Relaxed surfaces of CaAl3 (P63/mmc)

Miller indices refer to the conventional cell with roughly a = 5.6 Å, c = 17.7 Å. A slab's termination, or an adsorbate's site, needn't be the most stable one. Unless it was free, the lattice is the bulk crystal's, which may come from another functional.

A (0001) slab (18 Al and 6 Ca atoms), relaxed in r2SCAN with the first 12 atoms held:
24
Lattice="5.6072 0 0 -2.8036 4.856 0 0 0 32.2625" pbc="T T F"
Al 0 0 11.987
Ca 2.804 1.619 11.987
Al 0 3.237 11.987
Al 0 1.638 14.186
Al -1.385 4.037 14.186
Al 1.385 4.037 14.186
Ca 2.804 1.619 15.799
Al 0 0 16.464
Ca 0 3.237 17.129
Al 1.419 0.819 18.742
Al 4.188 0.819 18.742
Al 2.804 3.218 18.742
Al 0 0 7.677
Ca 2.804 1.619 8.04
Al 0 1.65 9.784
Al -1.375 4.031 9.784
Al 1.375 4.031 9.784
Al 0 0 20.927
Ca 0 3.237 20.887
Al 2.804 1.619 20.969
Al 1.405 0.811 23.15
Al 4.202 0.811 23.15
Al 2.804 3.233 23.15
Ca 0 3.237 24.586

A (20-21) slab (90 Al and 30 Ca atoms), relaxed in r2SCAN with the first 57 atoms held:
120
Lattice="5.6072 0 0 2.8036 36.1436 0 0 0 28.779" pbc="T T F"
Ca 2.804 8.445 11.81
Ca 5.607 21.312 11.921
Al 5.607 10.045 12.007
Al 4.222 28.113 12.036
Al 6.992 28.113 12.036
Al 2.804 34.839 12.121
Al 1.419 5.421 12.207
Al 4.188 5.421 12.207
Al 2.804 23.489 12.236
Ca 2.804 12.222 12.322
Ca 5.607 25.089 12.433
Al 5.607 14.404 12.598
Al 4.222 32.471 12.627
Al 6.992 32.471 12.627
Al 5.607 3.132 12.723
Ca 2.804 15.999 12.834
Al 5.607 30.185 13.124
Al 5.607 7.568 13.324
Al 2.804 21.095 13.525
Ca 5.607 35.281 13.815
Al 5.607 12.004 13.926
Al 4.188 18.808 14.022
Al 7.026 18.808 14.022
Al 5.607 0.732 14.051
Ca 2.804 26.19 14.216
Ca 2.804 2.914 14.327
Al 1.419 9.715 14.442
Al 4.188 9.715 14.442
Al 5.607 27.791 14.413
Al 5.607 16.441 14.527
Al 5.607 5.091 14.642
Al 4.188 23.166 14.613
Al 7.026 23.166 14.613
Ca 2.804 29.967 14.728
Ca 2.804 6.691 14.839
Al 1.419 14.073 15.033
Al 4.188 14.073 15.033
Al 5.607 32.149 15.004
Al 5.607 20.877 15.129
Ca 2.804 33.744 15.24
Al 2.804 11.787 15.53
Al 5.607 25.314 15.73
Al 5.607 2.697 15.931
Ca 2.804 16.883 16.221
Al 5.607 29.75 16.332
Al 1.385 0.41 16.428
Al 4.222 0.41 16.428
Al 5.607 18.478 16.457
Ca 5.607 7.792 16.622
Ca 2.804 20.66 16.733
Al 2.804 9.393 16.819
Al 4.188 27.461 16.848
Al 7.026 27.461 16.848
Al 5.607 34.186 16.933
Al 1.385 4.768 17.019
Al 4.222 4.768 17.019
Al 5.607 22.836 17.048
Ca 5.603 12.966 7.721
Al 2.801 14.875 7.739
Ca 5.607 16.679 7.924
Al 5.606 21.737 8.76
Al 2.798 12.61 9.127
Al 4.255 19.427 9.225
Al 6.963 19.429 9.229
Ca 5.608 26.858 9.354
Al 4.209 10.409 9.65
Al 2.802 17.083 9.647
Al 2.805 28.586 9.644
Ca 5.609 3.637 9.726
Al 1.397 10.401 9.651
Al 2.802 5.581 9.818
Al 6.968 23.832 9.848
Ca 5.605 7.403 9.912
Al 4.253 23.828 9.858
Al 2.809 21.564 10.026
Ca 5.606 30.621 10.022
Al 1.375 14.759 10.183
Al 4.231 14.758 10.185
Al 2.804 32.701 10.21
Ca 5.606 34.417 10.396
Al 5.613 12.445 10.769
Al 2.805 26.001 10.897
Al 2.806 3.248 11.07
Ca 5.608 17.517 11.391
Al 1.423 1.063 11.64
Al 4.186 1.064 11.641
Al 2.807 19.174 11.632
Al 2.8 30.398 11.595
Ca 5.607 11.594 17.064
Ca 2.806 24.476 17.155
Al 2.8 13.722 17.426
Al 4.164 31.806 17.367
Al 7.051 31.804 17.361
Al 2.809 2.474 17.454
Ca 5.607 15.391 17.662
Al 2.799 29.548 18.068
Al 2.807 6.895 18.159
Al 5.604 20.52 18.533
Ca 2.802 34.6 18.664
Al 4.212 18.21 18.795
Al 7.001 18.212 18.794
Al 2.802 0.183 18.852
Ca 5.609 2.235 19.028
Al 2.799 11.354 19.03
Al 2.803 27.124 19.117
Al 1.361 9.08 19.199
Al 4.243 9.075 19.207
Ca 5.609 25.627 19.221
Al 2.808 4.303 19.394
Al 2.804 15.843 19.391
Al 4.218 22.651 19.444
Al 7 22.65 19.444
Ca 5.611 6.041 19.697
Al 1.354 13.503 19.832
Al 4.251 13.498 19.825
Al 2.809 20.342 19.985
Al 5.608 11.182 20.24
Al 2.805 24.728 20.39
Ca 5.606 16.368 21.087
Al 2.804 18.013 21.148
